Relaxed structures: amorphous Si0.8B0.2O1.38N0.35 on GaN

The learned potential PET-MAD made the insulator by melting and quenching. DFT then relaxed each cell, the stacks only partly.

A periodic stack with two interfaces, and hydrogen caps where the channel is cut (B9Ga120H18N137O69Si36), relaxed in r2SCAN:
389
Lattice="9.5674 5.5237 0 -9.5674 5.5237 0 0 0 46.2629" pbc="T T T"
Ga 4.744 2.844 0.019
Ga -6.473 5.589 0.066
Ga -3.243 5.554 0.172
Ga -4.818 2.837 0.289
Ga 1.537 2.781 0.292
N -0.053 7.407 0.487
N 3.111 7.434 0.531
N 1.553 4.652 0.584
N 4.707 4.723 0.603
N 1.505 10.14 0.636
N -3.241 1.9 0.689
N -0.064 1.877 0.688
N 3.159 1.906 0.69
N -1.643 4.627 0.731
N 7.931 4.607 0.651
N -4.904 4.663 0.739
N -3.257 7.398 0.685
Ga -0.012 7.381 2.51
Ga -3.181 1.84 2.624
Ga -0.019 1.833 2.625
Ga -1.592 4.599 2.623
Ga 1.591 4.628 2.581
Ga 4.773 4.629 2.552
Ga -6.366 7.37 2.635
Ga -3.19 7.379 2.603
Ga 3.159 7.365 2.562
Ga -1.596 10.12 2.57
Ga 1.575 10.12 2.57
Ga -4.798 4.619 2.664
N 0 0 3.237
N -4.784 2.762 3.237
N -1.595 2.762 3.237
N 1.595 2.762 3.237
N 4.784 2.762 3.237
N -6.378 5.524 3.237
N -3.189 5.524 3.237
N 0 5.524 3.237
N 3.189 5.524 3.237
N 6.378 5.524 3.237
N -1.595 8.286 3.237
N 1.595 8.286 3.237
Ga 0 0 5.194
Ga -4.784 2.762 5.194
Ga -1.595 2.762 5.194
Ga 1.595 2.762 5.194
Ga 4.784 2.762 5.194
Ga -6.378 5.524 5.194
Ga -3.189 5.524 5.194
Ga 0 5.524 5.194
Ga 3.189 5.524 5.194
Ga 6.378 5.524 5.194
Ga -1.595 8.286 5.194
Ga 1.595 8.286 5.194
N -3.189 1.841 5.835
N 0 1.841 5.835
N 3.189 1.841 5.835
N -7.973 4.603 5.835
N -4.784 4.603 5.835
N -1.595 4.603 5.835
N 1.595 4.603 5.835
N 4.784 4.603 5.835
N 7.973 4.603 5.835
N -3.189 7.365 5.835
N 0 7.365 5.835
N 3.189 7.365 5.835
Ga -3.189 1.841 7.792
Ga 0 1.841 7.792
Ga 3.189 1.841 7.792
Ga -7.973 4.603 7.792
Ga -4.784 4.603 7.792
Ga -1.595 4.603 7.792
Ga 1.595 4.603 7.792
Ga 4.784 4.603 7.792
Ga 7.973 4.603 7.792
Ga -3.189 7.365 7.792
Ga 0 7.365 7.792
Ga 3.189 7.365 7.792
N 0 0 8.432
N -4.784 2.762 8.432
N -1.595 2.762 8.432
N 1.595 2.762 8.432
N 4.784 2.762 8.432
N -6.378 5.524 8.432
N -3.189 5.524 8.432
N 0 5.524 8.432
N 3.189 5.524 8.432
N 6.378 5.524 8.432
N -1.595 8.286 8.432
N 1.595 8.286 8.432
Ga 0 0 10.389
Ga -4.784 2.762 10.389
Ga -1.595 2.762 10.389
Ga 1.595 2.762 10.389
Ga 4.784 2.762 10.389
Ga -6.378 5.524 10.389
Ga -3.189 5.524 10.389
Ga 0 5.524 10.389
Ga 3.189 5.524 10.389
Ga 6.378 5.524 10.389
Ga -1.595 8.286 10.389
Ga 1.595 8.286 10.389
N -3.189 1.841 11.029
N 0 1.841 11.029
N 3.189 1.841 11.029
N -7.973 4.603 11.029
N -4.784 4.603 11.029
N -1.595 4.603 11.029
N 1.595 4.603 11.029
N 4.784 4.603 11.029
N 7.973 4.603 11.029
N -3.189 7.365 11.029
N 0 7.365 11.029
N 3.189 7.365 11.029
H -3.189 1.841 12.049
H 0 1.841 12.049
H 3.189 1.841 12.049
H -7.973 4.603 12.049
H -1.595 4.603 12.049
H 4.784 4.603 12.049
H -3.189 7.365 12.049
H 0 7.365 12.049
H 3.189 7.365 12.049
H -3.189 1.841 16.009
H 0 1.841 16.009
H 3.189 1.841 16.009
H -7.973 4.603 16.009
H -1.595 4.603 16.009
H 4.784 4.603 16.009
H -3.189 7.365 16.009
H 0 7.365 16.009
H 3.189 7.365 16.009
N -3.189 1.841 17.029
N 0 1.841 17.029
N 3.189 1.841 17.029
N -7.973 4.603 17.029
N -4.784 4.603 17.029
N -1.595 4.603 17.029
N 1.595 4.603 17.029
N 4.784 4.603 17.029
N 7.973 4.603 17.029
N -3.189 7.365 17.029
N 0 7.365 17.029
N 3.189 7.365 17.029
Ga 0 0 17.669
Ga -4.784 2.762 17.669
Ga -1.595 2.762 17.669
Ga 1.595 2.762 17.669
Ga 4.784 2.762 17.669
Ga -6.378 5.524 17.669
Ga -3.189 5.524 17.669
Ga 0 5.524 17.669
Ga 3.189 5.524 17.669
Ga 6.378 5.524 17.669
Ga -1.595 8.286 17.669
Ga 1.595 8.286 17.669
N 0 0 19.626
N -4.784 2.762 19.626
N -1.595 2.762 19.626
N 1.595 2.762 19.626
N 4.784 2.762 19.626
N -6.378 5.524 19.626
N -3.189 5.524 19.626
N 0 5.524 19.626
N 3.189 5.524 19.626
N 6.378 5.524 19.626
N -1.595 8.286 19.626
N 1.595 8.286 19.626
Ga -3.189 1.841 20.266
Ga 0 1.841 20.266
Ga 3.189 1.841 20.266
Ga -7.973 4.603 20.266
Ga -4.784 4.603 20.266
Ga -1.595 4.603 20.266
Ga 1.595 4.603 20.266
Ga 4.784 4.603 20.266
Ga 7.973 4.603 20.266
Ga -3.189 7.365 20.266
Ga 0 7.365 20.266
Ga 3.189 7.365 20.266
N -3.189 1.841 22.223
N 0 1.841 22.223
N 3.189 1.841 22.223
N -7.973 4.603 22.223
N -4.784 4.603 22.223
N -1.595 4.603 22.223
N 1.595 4.603 22.223
N 4.784 4.603 22.223
N 7.973 4.603 22.223
N -3.189 7.365 22.223
N 0 7.365 22.223
N 3.189 7.365 22.223
Ga 0 0 22.863
Ga -4.784 2.762 22.863
Ga -1.595 2.762 22.863
Ga 1.595 2.762 22.863
Ga 4.784 2.762 22.863
Ga -6.378 5.524 22.863
Ga -3.189 5.524 22.863
Ga 0 5.524 22.863
Ga 3.189 5.524 22.863
Ga 6.378 5.524 22.863
Ga -1.595 8.286 22.863
Ga 1.595 8.286 22.863
N 0 0 24.82
N -4.784 2.762 24.82
N -1.595 2.762 24.82
N 1.595 2.762 24.82
N 4.784 2.762 24.82
N -6.378 5.524 24.82
N -3.189 5.524 24.82
N 0 5.524 24.82
N 3.189 5.524 24.82
N 6.378 5.524 24.82
N -1.595 8.286 24.82
N 1.595 8.286 24.82
Ga -0.005 1.833 25.435
Ga 4.779 4.596 25.421
Ga 0.005 7.338 25.394
Ga -6.362 7.362 25.426
Ga 6.39 7.352 25.425
Ga -7.96 4.612 25.47
Ga -4.751 4.607 25.535
Ga -1.597 4.606 25.519
Ga 1.594 4.614 25.45
Ga 7.98 4.608 25.459
Ga -3.172 7.339 25.544
Ga 3.198 7.372 25.497
N 4.79 4.547 27.32
N 0.048 7.206 27.27
N 6.436 7.249 27.317
N 0.058 1.777 27.354
N 1.657 4.575 27.381
N -6.288 7.345 27.353
N -1.526 10.102 27.418
N -1.568 4.546 27.456
N -7.889 4.602 27.456
N -4.664 4.599 27.52
N 3.216 7.396 27.512
N -3.085 7.31 27.662
Ga 1.655 2.73 27.833
Ga -1.605 2.692 28.039
Ga 6.384 5.446 27.979
Ga 3.255 5.495 28.049
Ga -4.722 8.278 28.027
Ga -1.403 8.255 27.995
Ga 1.506 8.261 27.954
Ga -4.648 2.723 28.078
Ga 0.046 5.407 28.123
Ga -9.504 5.49 28.053
Ga -6.261 5.522 28.063
Ga -3.027 5.389 28.49
O 0.027 8.677 29.294
O -3.599 2.775 29.572
O -0.904 2.741 29.714
O 6.09 4.932 29.691
O 1.785 2.445 29.769
O -6.039 5.967 29.84
N 3.366 5.462 29.933
O 0.197 0.376 30.01
O 4.379 2.948 29.995
N 0.303 5.42 29.977
N -2.547 5.049 30.443
Si 0.305 2.071 30.453
Si 4.757 4.614 30.529
Si -6.349 7.373 30.514
Si 1.851 5.803 30.679
O 1.648 7.46 30.947
Si 0.184 8.183 30.862
Si -3.334 3.575 30.962
B -0.433 10.736 31.133
Si -1.029 5.596 31.16
O -1.092 7.276 31.245
O -4.827 3.612 31.592
O 0.109 9.606 31.616
O 8.061 5.823 31.664
O 2.861 1.894 32.046
O 5.26 4.483 32.039
O 1.898 4.889 31.968
N 0.26 2.207 32.096
O -2.487 2.737 32.097
Si -1.34 1.704 32.533
B 3.977 8.465 32.497
O 3.936 7.09 32.673
N -0.492 5.088 32.788
B 1.039 4.989 33.111
Si 1.688 1.992 33.251
O -6.326 3.756 33.31
O -4.154 7.86 33.451
Si 5.269 3.978 33.6
O -2.747 5.411 33.698
O -8.463 6.004 33.692
O 1.404 3.681 33.856
B -1.407 5.004 33.914
O 1.573 6.071 33.945
Si 3.177 6.394 33.995
O -1.354 1.22 34.074
N 3.874 4.776 34.211
Si -3.438 6.714 34.397
O -0.597 9.63 34.421
Si -0.199 0.139 34.573
N 2.824 2.012 34.66
O 6.462 4.314 34.678
B 3.186 8.991 34.653
Si 2.725 3.706 34.937
O -2.122 7.432 35.013
O 3.288 7.671 35.073
O -1.07 4.529 35.192
Si -1.823 8.986 35.268
O -6.489 4.561 35.462
O -4.538 6.279 35.51
Si -6.175 6.18 35.597
O 0.419 2.848 36.029
O 0.044 0.361 36.144
B -0.547 3.809 36.241
O 2.624 4.378 36.403
O -1.413 9.011 36.825
Si 0.894 1.532 36.867
N -7.062 6.507 37.049
O -0.914 3.983 37.561
B 3.289 4.263 37.603
O 4.332 5.058 38.002
O -5.141 5.31 38.26
O 0.392 1.726 38.376
O 2.847 3.26 38.392
Si -1.639 9.228 38.397
Si -6.642 5.824 38.547
O -3.215 9.079 38.644
O -3.095 3.9 38.667
O 8.373 5.2 38.724
Si -1.546 3.613 39.016
Si 5.24 4.554 39.305
O -7.64 4.694 39.257
Si -0.572 0.964 39.405
Si -4.282 4.626 39.414
O -0.78 8.257 39.393
N -1.761 2.078 39.812
Si 3.003 2.901 39.98
N -6.634 6.724 40.044
N -0.821 4.733 40.217
O -5.276 3.675 40.271
O -3.496 5.65 40.426
O 1.556 3.366 40.539
N 4.333 3.737 40.489
N 5.834 5.586 40.497
O 0.28 0.615 40.715
Si -7.784 5.598 40.652
B -0.605 7.922 40.7
Si -2.007 5.649 41.02
Si 6.783 6.85 41.032
Si 0.602 4.396 41.238
O -1.493 7.113 41.362
O 0.471 8.3 41.443
B 5.071 4.579 41.562
Si -5.138 3.1 41.781
O -3.716 2.381 41.853
O 1.484 5.619 41.875
N -7.666 4.852 42.189
O 7.815 6.42 42.224
O 6.072 3.861 42.32
N 3.044 7.74 42.288
O 4.167 5.268 42.449
Si 1.658 8.704 42.423
O -0.013 3.592 42.5
O -2.275 4.877 42.558
O -4.953 4.395 42.748
Si 2.839 6.05 42.738
O -3.921 6.868 42.938
Si -3.789 5.337 43.279
Si -3.573 8.373 43.536
Si -1.075 4.064 43.593
Si -1.553 1.025 43.8
Si -8.127 5.23 43.792
O 1.371 8.984 44.135
N -0.046 0.301 44.327
N -1.584 2.682 44.387
O 2.536 5.986 44.357
O -2.176 8.273 44.385
O 4.729 3.126 44.527
O -0.502 5.269 44.473
O 6.766 5.83 44.542
O -6.859 5.825 44.581
O -3.483 4.936 44.775
Ga 3.119 5.585 46.046
Ga -1.719 8.323 46.129
Ga 1.511 8.365 46.08
Ga -1.668 2.832 46.243
Ga -0.097 5.532 46.208
Ga 9.481 5.568 46.219
Ga 6.354 5.567 46.254

A periodic stack with two interfaces, and hydrogen caps where the channel is cut (B9Ga120H18N137O69Si36), relaxed in r2SCAN:
389
Lattice="9.5674 5.5237 0 -9.5674 5.5237 0 0 0 46.1342" pbc="T T T"
Ga 0.017 5.339 0.044
Ga 3.132 5.478 0.015
Ga 6.391 5.51 0.016
Ga 0.036 10.842 0.021
Ga 4.762 8.277 0.09
Ga -1.61 2.731 0.195
N -0.03 7.268 0.52
N 3.118 7.376 0.523
N -0.034 1.707 0.601
N -4.892 4.599 0.64
N -1.654 4.59 0.63
N 4.785 4.61 0.587
N -3.232 7.329 0.62
N -1.616 10.071 0.642
N 3.139 1.917 0.681
N -7.906 4.62 0.73
N 6.344 7.357 0.732
N 1.584 4.555 0.764
Ga 0.014 1.816 2.593
Ga 3.184 1.853 2.593
Ga -7.953 4.612 2.633
Ga -4.808 4.611 2.589
Ga -1.606 4.616 2.613
Ga 4.784 4.597 2.568
Ga -3.196 7.365 2.571
Ga -0.006 7.352 2.551
Ga 3.172 7.369 2.562
Ga -1.596 10.122 2.594
Ga 1.596 4.593 2.652
Ga 6.37 7.359 2.652
N 0 0 3.237
N -4.784 2.762 3.237
N -1.595 2.762 3.237
N 1.595 2.762 3.237
N 4.784 2.762 3.237
N -6.378 5.524 3.237
N -3.189 5.524 3.237
N 0 5.524 3.237
N 3.189 5.524 3.237
N 6.378 5.524 3.237
N -1.595 8.286 3.237
N 1.595 8.286 3.237
Ga 0 0 5.194
Ga -4.784 2.762 5.194
Ga -1.595 2.762 5.194
Ga 1.595 2.762 5.194
Ga 4.784 2.762 5.194
Ga -6.378 5.524 5.194
Ga -3.189 5.524 5.194
Ga 0 5.524 5.194
Ga 3.189 5.524 5.194
Ga 6.378 5.524 5.194
Ga -1.595 8.286 5.194
Ga 1.595 8.286 5.194
N -3.189 1.841 5.835
N 0 1.841 5.835
N 3.189 1.841 5.835
N -7.973 4.603 5.835
N -4.784 4.603 5.835
N -1.595 4.603 5.835
N 1.595 4.603 5.835
N 4.784 4.603 5.835
N 7.973 4.603 5.835
N -3.189 7.365 5.835
N 0 7.365 5.835
N 3.189 7.365 5.835
Ga -3.189 1.841 7.792
Ga 0 1.841 7.792
Ga 3.189 1.841 7.792
Ga -7.973 4.603 7.792
Ga -4.784 4.603 7.792
Ga -1.595 4.603 7.792
Ga 1.595 4.603 7.792
Ga 4.784 4.603 7.792
Ga 7.973 4.603 7.792
Ga -3.189 7.365 7.792
Ga 0 7.365 7.792
Ga 3.189 7.365 7.792
N 0 0 8.432
N -4.784 2.762 8.432
N -1.595 2.762 8.432
N 1.595 2.762 8.432
N 4.784 2.762 8.432
N -6.378 5.524 8.432
N -3.189 5.524 8.432
N 0 5.524 8.432
N 3.189 5.524 8.432
N 6.378 5.524 8.432
N -1.595 8.286 8.432
N 1.595 8.286 8.432
Ga 0 0 10.389
Ga -4.784 2.762 10.389
Ga -1.595 2.762 10.389
Ga 1.595 2.762 10.389
Ga 4.784 2.762 10.389
Ga -6.378 5.524 10.389
Ga -3.189 5.524 10.389
Ga 0 5.524 10.389
Ga 3.189 5.524 10.389
Ga 6.378 5.524 10.389
Ga -1.595 8.286 10.389
Ga 1.595 8.286 10.389
N -3.189 1.841 11.029
N 0 1.841 11.029
N 3.189 1.841 11.029
N -7.973 4.603 11.029
N -4.784 4.603 11.029
N -1.595 4.603 11.029
N 1.595 4.603 11.029
N 4.784 4.603 11.029
N 7.973 4.603 11.029
N -3.189 7.365 11.029
N 0 7.365 11.029
N 3.189 7.365 11.029
H -3.189 1.841 12.049
H 0 1.841 12.049
H 3.189 1.841 12.049
H -7.973 4.603 12.049
H -1.595 4.603 12.049
H 4.784 4.603 12.049
H -3.189 7.365 12.049
H 0 7.365 12.049
H 3.189 7.365 12.049
H -3.189 1.841 16.009
H 0 1.841 16.009
H 3.189 1.841 16.009
H -7.973 4.603 16.009
H -1.595 4.603 16.009
H 4.784 4.603 16.009
H -3.189 7.365 16.009
H 0 7.365 16.009
H 3.189 7.365 16.009
N -3.189 1.841 17.029
N 0 1.841 17.029
N 3.189 1.841 17.029
N -7.973 4.603 17.029
N -4.784 4.603 17.029
N -1.595 4.603 17.029
N 1.595 4.603 17.029
N 4.784 4.603 17.029
N 7.973 4.603 17.029
N -3.189 7.365 17.029
N 0 7.365 17.029
N 3.189 7.365 17.029
Ga 0 0 17.669
Ga -4.784 2.762 17.669
Ga -1.595 2.762 17.669
Ga 1.595 2.762 17.669
Ga 4.784 2.762 17.669
Ga -6.378 5.524 17.669
Ga -3.189 5.524 17.669
Ga 0 5.524 17.669
Ga 3.189 5.524 17.669
Ga 6.378 5.524 17.669
Ga -1.595 8.286 17.669
Ga 1.595 8.286 17.669
N 0 0 19.626
N -4.784 2.762 19.626
N -1.595 2.762 19.626
N 1.595 2.762 19.626
N 4.784 2.762 19.626
N -6.378 5.524 19.626
N -3.189 5.524 19.626
N 0 5.524 19.626
N 3.189 5.524 19.626
N 6.378 5.524 19.626
N -1.595 8.286 19.626
N 1.595 8.286 19.626
Ga -3.189 1.841 20.266
Ga 0 1.841 20.266
Ga 3.189 1.841 20.266
Ga -7.973 4.603 20.266
Ga -4.784 4.603 20.266
Ga -1.595 4.603 20.266
Ga 1.595 4.603 20.266
Ga 4.784 4.603 20.266
Ga 7.973 4.603 20.266
Ga -3.189 7.365 20.266
Ga 0 7.365 20.266
Ga 3.189 7.365 20.266
N -3.189 1.841 22.223
N 0 1.841 22.223
N 3.189 1.841 22.223
N -7.973 4.603 22.223
N -4.784 4.603 22.223
N -1.595 4.603 22.223
N 1.595 4.603 22.223
N 4.784 4.603 22.223
N 7.973 4.603 22.223
N -3.189 7.365 22.223
N 0 7.365 22.223
N 3.189 7.365 22.223
Ga 0 0 22.863
Ga -4.784 2.762 22.863
Ga -1.595 2.762 22.863
Ga 1.595 2.762 22.863
Ga 4.784 2.762 22.863
Ga -6.378 5.524 22.863
Ga -3.189 5.524 22.863
Ga 0 5.524 22.863
Ga 3.189 5.524 22.863
Ga 6.378 5.524 22.863
Ga -1.595 8.286 22.863
Ga 1.595 8.286 22.863
N 0 0 24.82
N -4.784 2.762 24.82
N -1.595 2.762 24.82
N 1.595 2.762 24.82
N 4.784 2.762 24.82
N -6.378 5.524 24.82
N -3.189 5.524 24.82
N 0 5.524 24.82
N 3.189 5.524 24.82
N 6.378 5.524 24.82
N -1.595 8.286 24.82
N 1.595 8.286 24.82
Ga 0.001 1.847 25.4
Ga -7.982 4.613 25.409
Ga -4.783 4.585 25.44
Ga -6.366 7.343 25.449
Ga 3.179 7.372 25.388
Ga -3.17 1.848 25.497
Ga -1.588 4.626 25.518
Ga 1.603 4.616 25.464
Ga 4.784 4.616 25.457
Ga 7.978 4.607 25.472
Ga -3.187 7.362 25.451
Ga 0.005 7.375 25.508
N 0.066 1.93 27.302
N -8.019 4.687 27.317
N 3.128 7.421 27.285
N -4.773 4.487 27.379
N 4.794 4.649 27.42
N 8.014 4.63 27.435
N -3.2 7.369 27.404
N -3.084 1.885 27.522
N 1.684 4.627 27.45
N -6.308 7.271 27.467
N 0.032 7.432 27.535
N -1.56 4.735 27.558
Ga 1.694 2.77 27.895
Ga 0.017 0.111 27.995
Ga 4.8 2.793 27.967
Ga -6.359 5.341 28.043
Ga 3.247 5.676 28.045
Ga 4.75 8.164 28.024
Ga 1.657 8.42 28.017
Ga -1.441 2.869 28.089
Ga -3.28 5.537 28.085
Ga 6.443 5.537 28.114
Ga -1.614 8.308 28.075
Ga 0.142 5.584 28.224
O 4.289 6.877 29.465
O 2.673 9.376 29.462
O 0.217 0.643 29.738
O -0.534 3.188 29.72
O -4.246 5.612 29.685
O 1.161 5.965 29.769
O 2.107 2.574 29.936
O -2.115 8.297 29.857
O 4.719 3.097 29.955
N 6.344 5.283 29.991
Si 0.423 2.088 30.405
Si 6.37 3.707 30.554
Si 5.165 6.251 30.711
Si 3.47 2.52 30.906
Si 2.569 9.268 31.122
Si -4.423 5.433 31.282
Si 1.079 6.402 31.336
O 1.907 7.809 31.452
O -8.027 4.846 31.636
O 4.143 5.348 31.582
N -5.362 4.026 31.708
O 5.723 7.369 31.701
O -0.467 6.292 31.787
N -5.401 6.758 31.779
N 0.631 1.981 32.04
O -2.981 5.597 31.993
O 6.17 3.569 32.129
O 1.76 5.385 32.412
N 3.179 3.152 32.574
Si -8.966 5.774 32.609
Si -4.582 2.879 32.723
Si 3.233 4.915 32.84
Si -1.664 6.077 32.847
N 8.648 5.318 32.956
B -5.304 7.568 32.965
Si 1.652 2.385 33.324
O -1.827 7.526 33.533
O -3.383 3.401 33.609
Si -3.006 8.615 33.649
O 3.877 7.763 33.705
N -7.819 6.31 33.86
O -1.492 5.021 34.078
N -4.431 7.694 34.07
O 3.751 5.331 34.302
O 1.478 3.406 34.548
Si 8.197 5.335 34.547
O 6.959 4.231 34.688
Si -2.807 4.33 34.788
Si 3.855 6.822 35.047
O -3.916 5.487 35.064
B -4.029 6.838 35.214
Si -8.124 5.723 35.433
O 7.615 6.606 35.389
O -0.028 10.599 35.449
O -7.068 4.516 35.752
O 5.155 7.038 35.97
N 2.46 7.137 35.986
Si 1.861 3.095 36.135
O -2.587 3.413 36.083
O -3.607 7.452 36.328
O 1.532 1.521 36.4
O 3.461 3.227 36.386
Si -2.878 1.833 36.471
Si 2.195 8.728 36.685
N 1.137 4.374 37.005
O 0.629 8.821 36.996
Si 2.058 5.865 37.15
B 3.994 3.998 37.405
O 3.548 5.301 37.512
O -1.946 8.941 37.655
Si -3.306 8.075 37.8
O -1.338 4.903 37.899
O 3.118 8.962 38.002
Si -0.442 9.289 38.093
O 1.189 6.702 38.202
N 6.93 6.978 38.173
N 4.94 3.482 38.341
Si 0.026 4.095 38.308
O 9.234 5.355 38.328
O -0.213 2.492 38.398
O -4.018 4.531 38.386
Si -2.633 5.269 38.791
O -2.947 6.848 38.791
Si -1.042 1.18 38.88
Si -5.239 3.682 39.05
B 5.814 6.745 39.202
B 0.927 7.395 39.364
O 0.046 8.444 39.411
O 4.9 7.768 39.471
O 0.602 4.577 39.73
N 5.827 5.563 39.932
Si 4.753 4.277 39.952
O -5.842 4.601 40.272
O -2.114 4.821 40.255
N 3.221 4.682 40.366
O -0.787 1.019 40.522
O 1.523 6.95 40.476
Si 1.76 5.307 40.663
O -4.358 8.526 40.945
O -7.971 5.601 41.548
B -4.428 7.327 41.467
Si -6.431 5.065 41.712
O -3.385 6.531 41.665
Si 0.024 0.439 41.798
Si -2.451 5.237 41.754
O -5.68 6.721 42.023
O -3.2 3.922 42.329
N 1.098 5.29 42.274
O -0.629 10.134 42.441
B 0.047 6.241 42.576
O -1.222 5.721 42.669
O -0.068 1.664 42.934
O 2.514 3.086 42.885
O 0.261 7.56 42.907
N -5.949 4.168 43
Si -4.381 4.092 43.443
Si 1.747 4.362 43.489
Si -6.163 7.438 43.505
Si -0.465 8.903 43.488
B -0.384 2.606 43.832
B -2.95 1.833 44.232
O -4.126 2.618 44.342
O -4.907 8.039 44.291
O -1.817 8.488 44.261
O -1.735 2.611 44.355
O -3.78 5.271 44.389
O 2.672 5.291 44.427
O 6.637 6.051 44.385
O -7.032 6.43 44.442
N 0.5 3.587 44.511
O 0.543 9.461 44.709
Ga 4.751 2.748 46.091
Ga 1.496 2.759 46.099
Ga -3.291 5.501 46.105
Ga -6.446 5.636 46.063
Ga -1.671 8.229 46.054
Ga 1.49 8.374 46.086
